Relaxed structures: AgZr on amorphous ZrO2

The learned potential PET-MAD made the oxide and the electrode by melting and quenching. DFT then relaxed the atoms toward forces of 0.1 eV/Å.

A periodic stack of oxide and electrode (Ag30O84Zr72), relaxed in r2SCAN:
186
Lattice="10.5 0 0 0 10.5 0 0 0 26.5093" pbc="T T T"
O 7.003 5.51 0.01
Zr 3.74 2.381 0.068
O 3.565 7.358 0.329
Zr 9.901 9.429 0.429
Zr 1.761 6.064 0.56
O 8.612 7.627 0.685
Zr 10.37 2.537 0.797
O 3.782 0.493 1.119
Zr 7.231 1.166 1.065
O 0.841 4.393 1.145
O 0.601 0.539 1.229
O 5.55 2.82 1.227
O 0.69 7.723 1.23
O 8.341 2.962 1.479
O 5.633 8.616 1.528
O 8.256 9.962 1.69
Zr 7.097 4.581 1.87
O 5.286 5.773 1.877
O 2.916 2.697 2.027
O 2.932 8.905 2.309
O 2.609 6.041 2.42
Zr 7.553 8.084 2.357
Zr 2.213 0.303 2.474
Zr 4.351 7.411 2.749
O 8.072 6.014 2.832
O 6.354 1.048 3.007
O 0.244 2.616 2.967
Zr 4.737 2.52 3.236
Zr 1.683 4.134 3.202
Zr 1.317 7.696 3.31
O 0.403 5.78 3.598
O 6.302 3.888 3.689
O 0.918 9.723 3.706
O 9.027 8.193 3.788
O 6.045 7.761 3.905
O 3.368 0.989 4.033
O 8.99 0.758 4.163
O 3.524 3.938 4.239
O 3.076 7.526 4.453
Zr 9.24 6.249 4.647
Zr 7.058 0.721 4.932
Zr 9.896 2.465 4.926
O 8.91 4.273 4.939
O 1.181 3.564 5.171
Zr 9.936 9.649 5.205
O 5.368 2.092 5.327
O 0.521 7.696 5.321
O 5.492 9.87 5.5
O 7.283 6.116 5.619
Zr 6.797 4.035 5.665
O 7.938 9.523 5.814
Zr 3.97 0.575 5.904
O 7.9 2.286 5.944
Zr 6.433 8.003 5.945
O 0.178 0.935 6.151
Zr 2.981 3.771 6.233
Zr 2.538 7.682 6.43
O 4.967 4.51 6.62
O 4.622 7.436 6.674
O 2.679 9.736 6.766
O 2.763 1.889 6.903
O 2.309 5.611 6.876
Ag 10.433 8.06 7.665
Zr 1.241 0.396 7.82
Zr 4.786 5.928 8.125
Ag 8.169 6.489 8.198
Ag 6.165 1.256 8.366
Ag 8.416 9.934 8.364
Zr 1.102 5.409 8.594
Ag 9.902 2.793 8.864
Ag 7.326 3.861 8.901
Ag 2.279 7.842 9.438
Ag 6.332 8.368 9.369
Zr 4.032 0.269 10.308
Ag 3.344 5.043 10.277
Zr 9.769 8.023 10.263
Zr 1.721 2.59 10.423
Ag 9.64 5.067 10.444
Ag 9.876 0.485 10.507
Zr 5.32 2.928 10.789
Zr 6.694 5.848 10.87
Zr 6.962 0.401 10.962
Zr 4.269 7.719 11.52
Zr 1.858 9.727 11.526
Zr 8.333 3.011 11.783
Zr 1.294 6.381 12.031
Ag 7.236 8.41 12.248
Ag 8.976 6.391 12.732
Zr 3.155 2.144 12.934
Zr 4.537 4.945 12.866
Ag 0.287 1.448 12.968
Zr 10.309 8.928 13.279
Zr 4.897 10.069 13.364
Ag 8.219 0.241 13.476
Ag 10.394 4.095 13.474
Zr 6.244 2.315 13.971
Zr 5.545 7.147 14.36
Zr 2.696 7.619 14.398
Ag 2.238 4.835 14.541
Zr 7.569 4.866 14.589
Ag 1.967 10.35 14.614
Zr 8.056 7.9 15.198
Zr 0.038 6.61 15.332
Zr 9.095 2.243 15.461
Ag 1.515 2.43 15.555
Ag 4.635 4.176 15.583
Zr 4.145 1.188 15.815
Zr 6.894 0.053 15.926
Zr 10.261 9.581 16.492
Ag 4.35 8.772 16.555
Ag 9.139 4.67 17.22
Ag 6.802 6.215 17.165
Zr 6.586 2.975 17.278
Ag 1.378 5.022 17.329
Zr 4.149 5.963 17.739
Ag 2.181 0.251 17.785
Ag 3.279 3.008 17.831
Zr 1.837 7.886 17.92
Ag 0.265 2.475 17.999
Ag 7.573 8.723 18.086
Ag 8.568 0.841 18.235
Ag 5.244 0.35 18.286
O 6.624 3.3 19.372
O 4.609 5.579 19.712
O 1.056 7.428 19.902
O 8.479 5.474 19.998
Zr 0.044 5.615 20.146
Zr 6.595 6.459 20.239
O 3.328 2.299 20.286
O 6.936 8.436 20.359
O 5.391 0.824 20.498
O 8.141 1.417 20.588
O 10.37 3.472 20.56
O 1.969 4.944 20.556
Zr 0.617 9.464 20.613
O 1.351 0.758 20.825
Zr 5.11 3.147 20.756
Zr 8.31 3.38 20.773
Zr 3.163 6.669 20.815
O 2.871 8.888 20.945
Zr 3.505 0.264 21.142
O 9.194 9.526 21.334
Zr 7.121 10.337 21.27
Zr 1.762 3.023 21.387
O 6.593 4.67 21.612
O 5.056 7.091 21.655
O 10.298 5.862 22.092
O 3.764 4.017 22.162
O 5.955 2.399 22.479
O 0.791 8.845 22.667
O 5.264 10.002 22.712
O 2.846 1.224 22.816
O 8.703 3.398 22.859
O 2.736 6.496 22.893
O 7.731 0.382 23.267
O 1.33 3.74 23.276
Zr 5.305 8.017 23.389
O 7.391 8.115 23.37
Zr 9.309 9.251 23.369
Zr 6.531 4.177 23.622
O 10.376 0.662 23.762
Zr 3.103 4.625 23.942
Zr 10.072 5.067 23.866
Zr 5.58 1.151 24.123
Zr 1.657 7.774 24.102
O 8.051 5.464 24.196
O 5.12 5.635 24.2
Zr 8.899 1.938 24.365
O 9.926 7.262 24.371
Zr 1.81 0.684 24.504
O 3.584 8.568 24.47
O 4.497 2.988 24.656
O 7.007 2.545 24.88
O 1.413 5.852 24.995
O 3.834 0.57 25.197
Zr 7.934 7.237 25.305
O 8.742 9.273 25.338
O 9.886 3.449 25.356
O 1.169 9.427 25.412
O 5.886 7.823 25.495
O 1.77 2.122 25.899
O 6.12 0.269 26.089
O 3.422 4.686 26.227
O 9.049 1.129 26.347
Zr 5.028 6.017 26.335
Zr 4.437 9.362 26.48

A periodic stack of oxide and electrode (Ag30O84Zr72), relaxed in r2SCAN:
186
Lattice="10.5 0 0 0 10.5 0 0 0 26.8361" pbc="T T T"
O 5.885 10.368 0.082
Zr 2.06 3.294 0.267
Zr 6.902 5.904 0.275
O 3.097 1.484 0.588
Zr 9.48 3.579 0.641
Zr 7.343 1.192 0.724
O 0.701 4.93 0.875
O 2.963 6.659 1.207
O 0.218 7.496 1.367
Zr 9.188 9.004 1.4
O 8.685 5.389 1.515
O 0.345 2.464 1.715
Zr 2.119 8.751 1.693
O 7.962 2.953 1.871
O 3.393 3.627 1.997
O 5.955 5.288 2.014
O 0.473 9.94 2.084
O 5.869 1.508 2.242
O 8.497 0.418 2.295
O 3.636 10.014 2.422
Zr 3.872 1.645 2.573
O 8.006 8.045 2.594
Zr 3.848 5.512 2.692
Zr 0.228 5.922 2.761
Zr 0.028 1.141 3.192
Zr 7.53 4.56 3.187
O 2.016 1.361 3.545
O 2.4 8.04 3.518
O 1.933 5.366 3.716
O 4.818 7.091 3.662
O 6.112 9.867 3.802
O 9.473 4.892 3.93
Zr 7.173 1.167 3.971
Zr 4.288 9.037 4.147
O 9.063 2.106 4.344
O 6.56 3.204 4.278
O 10.404 7.309 4.303
Zr 7.369 8.354 4.469
O 4.275 1.521 4.65
O 4.225 4.588 4.663
O 7.252 6.132 4.676
O 8.463 10.032 4.79
O 0.394 0.492 5.34
O 1.133 3.02 5.432
Zr 1.651 7.697 5.441
O 2.912 9.617 5.503
Zr 2.42 1.147 5.594
Zr 5.255 6.243 5.645
Zr 2.357 4.61 5.746
Zr 9.289 6.027 5.742
O 5.66 8.238 5.761
O 6.65 1.386 6.044
Zr 5.326 2.984 5.987
O 3.249 6.585 6.077
Zr 9.85 2.513 6.185
O 8.519 7.883 6.214
O 0.765 5.847 6.258
O 8.879 4.2 6.454
Zr 9.595 9.691 6.456
O 3.317 2.943 6.702
O 5.788 4.76 6.796
O 0.691 8.622 6.867
O 9.006 0.976 7.236
Zr 7.139 1.07 8.001
Ag 5.767 9.037 7.996
Ag 1.899 0.209 8.559
Ag 8.245 3.9 8.628
Ag 1.275 5.225 8.811
Zr 2.988 2.754 8.851
Ag 7.798 6.94 8.92
Ag 10.292 8.002 9.09
Ag 5.641 3.125 9.21
Ag 3.219 8.378 9.225
Ag 0.146 2.366 9.594
Zr 4.627 0.404 9.993
Ag 7.937 9.753 10.069
Zr 4.026 5.602 10.24
Ag 5.704 7.995 10.602
Ag 6.835 5.156 10.736
Ag 9.693 4.813 10.782
Zr 7.789 2.204 11.048
Zr 0.304 10.181 10.958
Zr 1.533 7.194 11.188
Zr 1.893 4.155 11.534
Zr 8.854 7.429 11.749
Ag 2.679 1.357 11.973
Zr 6.085 0.036 12.258
Zr 4.904 3.283 12.283
Zr 3.563 9.128 12.538
Ag 8.757 10.057 12.931
Zr 10.339 2.161 13
Zr 6.165 6.61 13.119
Ag 7.94 4.408 13.194
Zr 3.308 6.089 13.479
Zr 0.17 5.394 13.554
Zr 0.679 8.461 13.63
Zr 7.263 1.825 14.203
Ag 1.712 0.645 14.559
Ag 4.428 1.173 14.565
Zr 6.361 9.273 14.827
Zr 2.108 3.561 14.923
Zr 5.434 4.21 15.092
Zr 8.632 7.13 15.142
Ag 3.344 8.901 15.335
Zr 9.569 0.106 15.592
Zr 9.176 3.538 15.733
Zr 1.538 6.653 15.851
Zr 5.366 6.888 16.233
Ag 7.121 1.236 16.999
Ag 3.705 2.265 17.111
Ag 1.8 10.306 17.296
Ag 0.891 2.435 17.355
Ag 10.346 8.328 17.394
Ag 7.744 5.643 17.54
Ag 3.276 4.96 17.634
Zr 7.484 8.835 17.684
Zr 4.723 10.181 17.702
Zr 0.2 5.283 17.813
Ag 3.033 7.796 17.93
Zr 5.869 3.635 18.243
Ag 9.722 0.424 18.416
Ag 8.8 3.099 18.485
Ag 5.402 6.551 18.976
O 7.93 8.744 19.706
O 4.343 10.063 19.694
O 0.734 5.356 19.841
O 5.769 3.504 20.243
Zr 2.427 6.466 20.444
O 1.416 8.358 20.412
Zr 9.824 8.546 20.43
Zr 6.125 9.294 20.562
O 9.853 0.013 20.823
O 8.892 3.405 20.834
Zr 2.847 9.729 21.141
Zr 3.944 3.049 21.223
O 9.144 6.596 21.157
O 2.692 1.4 21.388
Zr 10.1 4.826 21.471
O 3.105 4.869 21.523
O 3.659 7.741 21.496
O 7.13 0.229 21.609
O 6.421 7.709 21.839
Zr 7.106 3.406 21.894
O 5.383 2.151 22.303
O 4.696 9.833 22.269
O 1.244 6.401 22.44
Zr 8.952 0.223 22.597
O 9.452 8.697 22.589
O 1.547 9.94 22.753
O 5.957 4.57 23.011
O 8.559 4.744 23.019
Zr 8.173 6.88 23.002
O 0.601 3.759 23.062
Zr 1.734 1.538 23.272
O 7.825 2.12 23.337
Zr 4.854 7.823 23.255
Zr 5.95 0.564 23.44
O 3.202 3.174 23.353
Zr 2.252 5.035 23.583
O 10.243 1.372 23.676
Zr 0.926 8.174 23.874
O 4.124 5.952 24.192
O 7.607 10.052 24.159
O 9.715 6.86 24.259
O 6.716 7.355 24.321
O 2.952 8.117 24.277
Zr 9.352 3.179 24.443
Zr 5.011 3.781 24.616
O 5.139 9.453 24.671
O 2.658 0.838 24.782
O 5.262 1.742 25.032
O 1.559 6.142 25.24
O 0.425 8.501 25.736
O 0.515 3.007 25.824
O 3.295 4.201 25.839
O 9.109 4.834 25.804
Zr 6.919 8.917 25.756
O 6.249 4.45 26.004
Zr 3.455 6.981 26.015
Zr 3.981 0.195 26.087
O 8.436 2.305 26.175
Zr 10.253 6.544 26.246
O 5.468 7.26 26.61
O 8.287 7.503 26.703
O 3.124 8.936 26.757
O 8.364 10.061 26.754

A periodic stack of oxide and electrode (Ag30O84Zr72), relaxed in r2SCAN:
186
Lattice="10.5 0 0 0 10.5 0 0 0 25.8838" pbc="T T T"
Zr 7.147 2.228 0.268
O 8.96 3.474 0.255
O 1.422 8.268 0.419
O 9.442 8.986 0.641
O 2.556 5.642 0.842
O 0.451 0.864 0.871
O 7.691 5.858 1.142
O 8.13 0.635 1.226
Zr 5.68 6.887 1.233
O 2.996 0.045 1.267
O 5.604 0.762 1.317
O 10.336 5.924 1.51
O 0.925 3.431 1.587
O 4.311 8.356 1.623
O 6.994 8.505 1.732
O 3.736 3.245 1.952
Zr 8.944 7.419 1.969
O 7.034 3.283 2.136
Zr 2.155 1.739 2.164
Zr 2.337 8.781 2.161
Zr 8.976 4.211 2.287
Zr 9.631 0.202 2.473
Zr 1.601 5.136 2.661
O 9.53 2.248 3.004
O 5.59 6.248 3.036
Zr 5.244 9.858 2.991
Zr 5.366 2.561 3.142
O 1.682 7.158 3.169
O 1.294 10.455 3.196
O 9.709 8.72 3.276
O 3.898 1.025 3.494
O 8.34 5.959 3.503
O 6.391 0.932 3.919
O 10.397 4.517 3.881
O 3.544 9.045 3.992
O 1.832 2.425 4.109
O 2.793 5.125 4.27
O 6.382 8.946 4.441
O 9.093 0.322 4.563
Zr 6.521 6.901 4.695
Zr 10.371 2.395 4.929
O 5.202 3.445 4.859
Zr 2.583 0.306 5.08
Zr 2.68 7.13 5.102
Zr 9.328 5.644 5.429
O 8.623 7.585 5.461
Zr 10.006 9.081 5.505
Zr 7.18 0.047 5.612
O 4.701 6.8 5.668
O 8.787 3.489 5.819
Zr 3.186 3.729 5.764
O 0.683 6.467 5.776
O 1.632 8.929 5.766
O 0.757 0.817 5.976
O 7.183 5.518 5.969
O 3.155 1.798 6.395
O 1.019 3.575 6.435
Zr 6.586 3.701 6.638
O 6.851 1.642 6.792
O 8.706 9.887 6.864
O 4.682 4.301 7.221
Ag 4.935 9.421 7.363
Zr 1.212 5.428 7.537
Zr 4.183 6.404 7.646
Zr 1.412 1.837 7.856
Zr 9.464 3.32 7.909
Zr 1.858 8.654 7.913
Zr 9.568 9.679 8.72
Zr 6.826 1.374 8.898
Ag 9.392 6.406 8.854
Ag 3.799 0.717 9.062
Ag 6.8 8.394 9.167
Zr 4.467 3.642 9.252
Zr 7.547 4.248 9.836
Ag 3.985 8.543 9.936
Ag 2.41 6.332 9.969
Ag 5.372 6.162 10.398
Zr 0.513 4.192 10.506
Zr 1.42 10.309 10.516
Zr 9.354 1.773 10.623
Ag 2.736 2.335 11.081
Ag 5.428 0.002 11.172
Ag 7.915 6.844 11.329
Zr 0.104 7.467 11.373
Zr 8.217 9.724 11.512
Zr 6.225 2.517 11.934
Ag 3.479 4.809 12.026
Ag 2.743 7.777 12.383
Ag 5.621 8.15 12.533
Ag 8.851 4.162 12.726
Ag 3.32 0.263 12.867
Ag 0.682 2.271 12.879
Zr 6.23 5.32 13.143
Zr 0.535 9.883 13.238
Ag 8.596 1.083 13.677
Zr 1.072 4.958 13.864
Zr 4.009 2.873 14.056
Zr 8.505 8.267 14.061
Zr 5.899 0.079 14.359
Ag 3.662 5.958 14.576
Ag 0.773 7.541 14.681
Ag 3.539 8.835 14.778
Zr 6.822 3.059 15.096
Ag 6.04 7.387 15.141
Ag 1.947 1.081 15.262
Ag 9.939 3.034 15.307
Zr 8.428 5.64 15.485
Ag 10.024 10.125 15.86
Ag 2.364 3.616 16.371
Ag 8.121 1.276 16.713
Ag 2.176 6.529 16.919
Zr 4.611 1.518 16.953
Zr 4.962 4.708 16.994
Ag 4.514 7.902 17.23
Zr 7.066 9.325 17.201
Zr 2.123 9.445 17.246
Zr 9.832 7.812 17.348
Ag 0.15 4.894 17.352
Zr 0.413 1.733 17.713
Ag 7.075 6.523 17.797
Zr 8.227 3.745 18.137
O 4.811 1.123 19
O 4.559 4.821 19.084
O 6.527 9.453 19.213
O 2.369 9.597 19.247
O 9.922 8.082 19.424
Zr 4.477 9.621 19.536
Zr 3.277 6.268 19.66
O 0.539 1.39 19.762
Zr 5.17 2.988 19.827
O 7.158 3.307 19.836
O 9.281 4.655 19.902
Zr 0.433 9.848 20.046
Zr 7.944 8.333 20.244
O 1.725 4.792 20.299
Zr 0.158 6.283 20.359
O 4.649 7.659 20.381
O 7.065 6.367 20.532
Zr 0.228 3.242 20.647
O 1.741 7.45 21.047
O 9.022 10.079 21.157
O 4.098 2.314 21.46
Zr 7.929 4.57 21.458
O 9.289 7.221 21.607
O 3.896 9.985 21.608
O 3.735 5.616 21.651
O 9.031 2.692 21.844
O 5.931 4.233 21.825
Zr 5.524 6.569 21.921
O 1.329 10.096 21.862
O 0.083 4.992 22.094
O 1.537 2.707 22.206
O 6.896 8.509 22.201
O 6.598 1.028 22.279
Zr 2.662 1.044 22.409
Zr 2.147 4.74 22.609
Zr 8.566 0.874 22.705
Zr 2.367 8.333 22.793
Zr 5.461 9.75 22.957
O 7.393 5.941 23.087
O 4.404 7.939 23.102
Zr 5.42 2.775 23.218
Zr 8.809 7.613 23.479
O 4.319 1.027 23.633
O 3.765 3.895 23.751
O 2.268 6.471 23.785
O 0.426 8.109 23.903
O 8.892 9.597 24.06
O 10.341 1.247 24.187
O 2.319 10.06 24.204
O 7.131 3.504 24.253
O 7.394 0.899 24.673
O 1.319 4.337 24.765
O 9.496 6.099 24.753
O 5.459 9.637 24.998
Zr 7.552 5.32 25.067
O 7.307 7.6 25.071
Zr 0.364 9.867 25.068
Zr 0.96 6.438 25.363
O 5.158 2.551 25.481
Zr 0.402 2.702 25.543
Zr 4.172 0.654 25.679
O 2.527 2.183 25.742
Zr 3.575 4.077 25.795
O 5.376 5.361 25.76
Zr 7.477 9.592 25.772

A periodic stack of oxide and electrode (Ag30O84Zr72), relaxed in r2SCAN:
186
Lattice="10.5 0 0 0 10.5 0 0 0 25.7794" pbc="T T T"
O 5.656 3.845 0.161
Zr 7.347 5.153 0.156
Zr 3.382 9.081 0.209
O 8.29 2.861 0.369
Zr 6.442 1.863 0.504
Zr 3.89 5.46 0.47
O 7.247 10.309 0.826
O 10.084 1.084 1.121
O 7.89 7.054 1.165
O 3.303 7.259 1.277
O 4.668 1.424 1.42
O 0.23 3.626 1.417
O 10.075 8.856 1.399
O 2.29 9.956 1.618
O 3.022 4.086 1.834
O 5.256 8.833 1.757
O 0.09 6.372 1.892
O 7.789 4.531 2.102
O 5.24 5.82 2.147
Zr 8.984 2.754 2.47
O 7.088 1.779 2.565
Zr 0.619 10.402 2.57
Zr 1.22 4.887 2.742
Zr 3.641 2.297 2.868
Zr 6.396 10.228 2.92
Zr 9.212 7.502 2.955
Zr 4.345 7.384 3.094
O 8.083 9.204 3.279
O 1.884 1.45 3.36
Zr 6.449 4.961 3.553
O 9.783 1.242 3.686
O 2.518 6.672 3.733
O 10.198 3.895 3.781
O 4.953 3.497 3.987
O 0.096 8.937 4.002
O 4.806 0.866 4.132
O 7.744 6.442 4.133
O 5.397 8.751 4.338
O 2.249 3.924 4.425
O 10.361 6.383 4.532
O 7.656 3.641 4.684
O 5.133 6.105 4.819
O 7.308 0.513 4.87
Zr 0.776 2.372 4.991
Zr 6.213 2.189 5.15
Zr 9.02 10.045 5.115
Zr 1.474 7.419 5.352
Zr 9.079 5.08 5.553
O 2.555 9.167 5.608
Zr 3.709 4.499 5.784
O 0.147 0.58 5.869
Zr 6.545 7.448 5.873
O 8.238 8.449 5.942
Zr 4.44 10.045 5.926
O 10.174 3.515 6.26
O 5.424 3.588 6.546
O 2.755 6.181 6.534
O 5.595 1.032 6.764
O 7.47 5.811 6.763
O 5.406 8.653 6.954
Zr 1.377 10.191 7.138
Ag 2.533 2.233 7.35
Ag 10.315 7.357 7.708
Zr 5.34 2.392 8.246
Zr 0.158 3.939 8.2
Zr 2.458 6.262 8.608
Zr 7.956 5.308 8.693
Ag 8.218 2.26 8.757
Ag 9.387 10.148 8.767
Ag 3.446 0.063 8.955
Ag 6.561 9.543 9.048
Ag 3.233 3.746 9.535
Ag 5.316 5.589 9.635
Ag 1.298 8.79 9.594
Zr 1.028 1.612 10.066
Ag 8.493 7.877 10.111
Ag 10.423 6.074 10.206
Ag 4.125 8.097 10.284
Ag 5.217 0.63 10.827
Zr 9.27 3.549 11.069
Zr 8.07 0.677 11.302
Zr 6.28 3.18 11.514
Ag 1.496 4.341 11.523
Ag 1.796 7.272 11.845
Ag 10.363 9.581 11.821
Zr 2.672 10.155 11.876
Zr 6.585 8.479 12.014
Ag 3.518 2.478 12.102
Zr 4.175 5.562 12.2
Zr 7.232 5.497 12.425
Zr 0.492 1.729 12.913
Zr 9.507 7.161 12.887
Ag 4.003 8.098 13.302
Zr 5.771 0.472 13.63
Ag 10.046 4.442 13.734
Zr 8 2.346 14.164
Ag 2.336 4.062 14.172
Zr 8.627 9.807 14.176
Ag 1.508 6.563 14.48
Zr 5.285 3.898 14.626
Zr 3.188 1.458 14.7
Zr 1.345 9.456 14.692
Zr 6.588 7.194 14.874
Ag 4.283 9.403 15.524
Ag 8.03 4.838 15.587
Zr 0.405 1.72 15.67
Ag 3.949 6.269 15.656
Ag 9.714 7.266 15.762
Ag 0.442 4.555 16.392
Ag 6.965 10.251 16.45
Ag 3.001 3.42 16.827
Ag 1.939 7.839 17.11
Zr 9.945 9.64 17.304
Zr 5.496 2.002 17.386
Zr 2.772 0.33 17.47
Ag 7.678 7.882 17.541
Zr 5.883 5.04 17.602
Zr 8.944 2.347 17.817
Zr 4.877 8.195 17.882
Zr 9.062 5.567 18.216
O 4.803 6.327 19.041
O 7.204 1.569 19.091
O 5.138 3.417 19.168
O 10.319 9.544 19.321
O 10.242 2.051 19.436
O 7.283 5.355 19.363
O 2.261 0.593 19.463
O 10.418 5.842 19.749
O 2.343 4.163 19.77
Zr 3.487 2.329 20.035
Zr 7.164 3.449 20.007
O 5.245 8.683 19.983
Zr 6.408 10.452 20.075
Zr 0.3 3.861 20.321
Zr 6.791 7.16 20.258
Zr 10.165 7.769 20.426
Zr 3.274 9.451 20.396
Zr 3.739 5.458 20.585
O 7.835 8.915 20.613
Zr 0.33 0.516 20.651
O 1.758 8.079 20.758
O 4.488 0.667 21.013
O 8.743 3.796 21.342
O 9.03 0.746 21.521
O 1.445 2.236 21.45
O 5.539 6.149 21.644
O 4.1 3.792 21.656
O 8.568 6.804 21.738
O 6.452 2.688 21.822
O 1.885 10.351 21.963
O 0.484 4.7 22.234
O 2.953 6.379 22.216
O 10.269 8.951 22.184
O 6.655 10.485 22.207
O 4.066 8.809 22.373
Zr 8.263 9.104 22.689
Zr 8.048 1.84 22.834
Zr 9.069 5.152 22.925
Zr 1.858 8.488 23.048
Zr 4.893 0.096 23.281
Zr 2.012 1.499 23.334
Zr 5.347 3.535 23.373
Zr 4.885 7.045 23.382
O 3.98 1.934 23.515
O 6.625 8.137 23.534
Zr 1.921 5.225 23.635
O 0.553 6.772 23.612
O 9.318 3.098 23.718
O 7.076 4.723 23.762
O 8.472 0.167 24.056
O 6.351 1.767 24.22
O 4.038 5.022 24.159
O 2.876 10.241 24.222
O 1.585 3.286 24.349
O 0.445 0.998 24.501
O 3.215 7.587 24.475
O 8.836 8.297 24.814
O 0.963 8.812 25.031
O 5.173 9.612 25.045
O 9.272 5.413 25.067
Zr 10.355 2.773 25.414
O 5.708 6.618 25.417
Zr 9.833 10.048 25.462
O 1.762 5.662 25.649
Zr 0.026 7.016 25.682
Zr 6.855 8.449 25.744

A periodic stack of oxide and electrode (Ag30O84Zr72), relaxed in r2SCAN:
186
Lattice="10.5 0 0 0 10.5 0 0 0 26.2541" pbc="T T T"
Zr 1.801 8.113 0.018
Zr 9.536 0.238 0.223
Zr 1.878 2.632 0.205
O 0.113 9.034 0.16
O 3.127 4.224 0.547
Zr 9.551 5.971 0.534
Zr 7.444 3.006 0.568
O 0.918 6.532 1.032
O 3.603 6.646 1.036
O 5.699 9.894 0.97
O 0.747 1.127 1.149
O 3.399 1.506 1.141
O 2.893 9.275 1.188
O 6.167 7.313 1.344
O 8.546 4.519 1.537
O 0.829 3.872 1.62
O 5.848 4.484 1.576
O 6.068 1.932 1.758
O 8.529 9.658 1.765
O 8.565 1.724 1.885
Zr 2.319 5.33 2.071
O 8.889 7.03 2.115
Zr 4.389 8.148 2.321
Zr 2.278 0.519 2.506
Zr 6.95 0.191 2.562
Zr 7.143 5.985 2.688
Zr 9.972 2.915 2.994
Zr 5.372 3.155 3.236
O 3.584 4.23 3.266
O 2.757 6.995 3.45
Zr 9.325 8.527 3.466
O 5.72 9.277 3.536
O 5.328 6.676 3.641
O 3.251 9.597 3.581
O 1.267 1.993 3.717
O 0.557 9.776 3.742
O 3.796 1.616 3.753
O 6.948 4.277 3.972
O 10.01 4.542 4.036
O 6.264 1.346 4.295
O 7.829 7.153 4.322
O 8.071 9.813 4.306
O 9.231 1.836 4.684
O 0.119 7.414 4.795
Zr 1.984 8.425 4.893
Zr 4.465 0.093 5.073
Zr 2.906 2.968 5.118
O 2.043 4.859 5.124
Zr 3.882 5.984 5.076
Zr 6.255 8.042 5.226
O 4.729 3.931 5.42
Zr 0.408 0.868 5.464
O 4.135 8.232 5.465
Zr 0.174 5.568 5.628
Zr 7.725 0.81 5.837
O 2.194 10.247 5.84
Zr 6.772 4.46 6.098
O 1.214 2.646 6.234
O 5.757 6.254 6.166
O 6.141 9.91 6.16
O 3.854 1.476 6.408
O 8.73 5.06 6.489
O 9.483 10.442 6.559
O 7.019 2.508 6.763
Ag 2.971 7.722 7.746
Zr 2.722 0.269 7.919
Zr 1.081 2.88 8.232
Ag 1.288 5.709 8.388
Zr 10.149 0.243 8.535
Zr 8.93 4.958 8.527
Ag 6.867 9.897 8.547
Ag 9.318 7.9 8.713
Ag 5.986 5.121 8.849
Zr 7.049 2.434 8.852
Ag 3.714 3.54 9.399
Zr 1.328 8.478 9.921
Ag 7.008 7.415 10.037
Ag 4.939 1.151 10.112
Zr 4.44 8.937 10.111
Ag 9.495 2.496 10.162
Ag 3.087 6.248 10.573
Zr 2.044 0.879 10.736
Ag 10.275 6.117 10.758
Zr 8.367 10.132 10.835
Ag 1.392 3.9 11.011
Ag 8.116 4.523 11.504
Ag 5.489 5.306 11.5
Zr 7.077 1.978 12.249
Zr 3.992 2.974 12.397
Ag 8.554 7.349 12.468
Ag 2.976 8.621 12.455
Ag 5.815 7.862 12.608
Ag 5.059 0.001 12.67
Zr 10.293 1.744 12.716
Ag 0.251 9.484 12.681
Ag 1.044 6.705 13.059
Ag 1.472 3.876 13.749
Zr 7.841 9.964 13.8
Zr 3.754 6.053 13.865
Zr 2.655 0.797 13.968
Zr 6.199 4.191 14.089
Zr 9.374 4.924 14.23
Ag 8.364 2.195 14.888
Ag 9.883 7.972 14.937
Zr 7.161 6.701 15.148
Ag 2.155 8.747 15.136
Zr 5.17 8.795 15.436
Zr 0.173 0.633 15.542
Zr 5.641 1.249 15.493
Zr 3.391 3.273 15.578
Zr 1.548 6.059 15.908
Ag 10.444 3.527 16.495
Zr 4.739 5.613 16.677
Zr 8.073 9.408 16.744
Zr 7.517 4.198 16.89
Zr 2.929 0.523 17.25
Ag 0.572 8.959 17.469
Ag 8.576 1.515 17.617
Zr 9.59 6.475 17.566
Ag 3.475 8.083 17.584
Ag 5.037 2.824 17.939
Ag 2.293 3.941 17.965
Zr 6.76 7.162 18.092
Zr 5.632 10.252 18.434
O 2.233 0.652 19.312
O 9.993 6.373 19.607
O 2.553 7.385 19.801
O 6.285 1.033 19.921
O 8.048 3.955 20.136
O 1.508 4.309 20.179
O 4.415 4.79 20.23
O 6.641 6.747 20.173
Zr 2.804 9.293 20.178
O 4.949 9.44 20.327
Zr 1.59 2.195 20.396
O 10.074 2.467 20.354
Zr 8.031 1.931 20.552
Zr 9.941 4.638 20.739
Zr 6.26 4.807 20.783
Zr 2.842 5.754 20.902
Zr 10.02 7.833 21.149
O 0.909 9.392 21.098
O 8.299 8.86 21.244
O 3.429 2.243 21.375
Zr 6.289 8.251 21.504
Zr 5.002 0.828 21.601
O 6.298 2.737 21.685
O 1.11 6.562 22.001
O 8.97 6.12 22.053
O 4.385 7.325 22.07
O 3.243 10.004 22.178
O 8.719 1.17 22.365
O 1.228 1.617 22.512
O 0.094 4.025 22.519
O 6.407 10.148 22.459
O 2.777 4.65 22.699
O 6.309 5.207 22.754
O 10.082 8.686 23.125
Zr 1.194 10.09 23.06
Zr 8.383 9.806 23.28
Zr 2.992 2.708 23.365
O 4.798 1.618 23.517
O 8.236 3.63 23.51
O 7.159 7.893 23.464
Zr 9.866 2.473 23.731
Zr 6.217 3.242 23.748
Zr 1.156 5.443 23.682
Zr 7.979 5.91 23.852
Zr 3.879 8.009 23.852
O 10.228 0.437 24.372
O 2.217 9.111 24.479
O 1.274 3.406 24.649
O 4.418 3.926 24.569
O 2.474 6.666 24.735
O 9.927 5.537 24.8
O 4.945 9.494 24.823
O 2.814 1.388 25.002
O 5.197 6.958 25.048
O 7.918 9.899 25.287
O 6.345 1.923 25.434
O 6.827 4.587 25.392
O 9.139 2.317 25.716
O 8.099 6.974 25.72
Zr 4.683 0.771 25.761
Zr 6.577 8.396 25.846
Zr 4.835 5.239 26.099
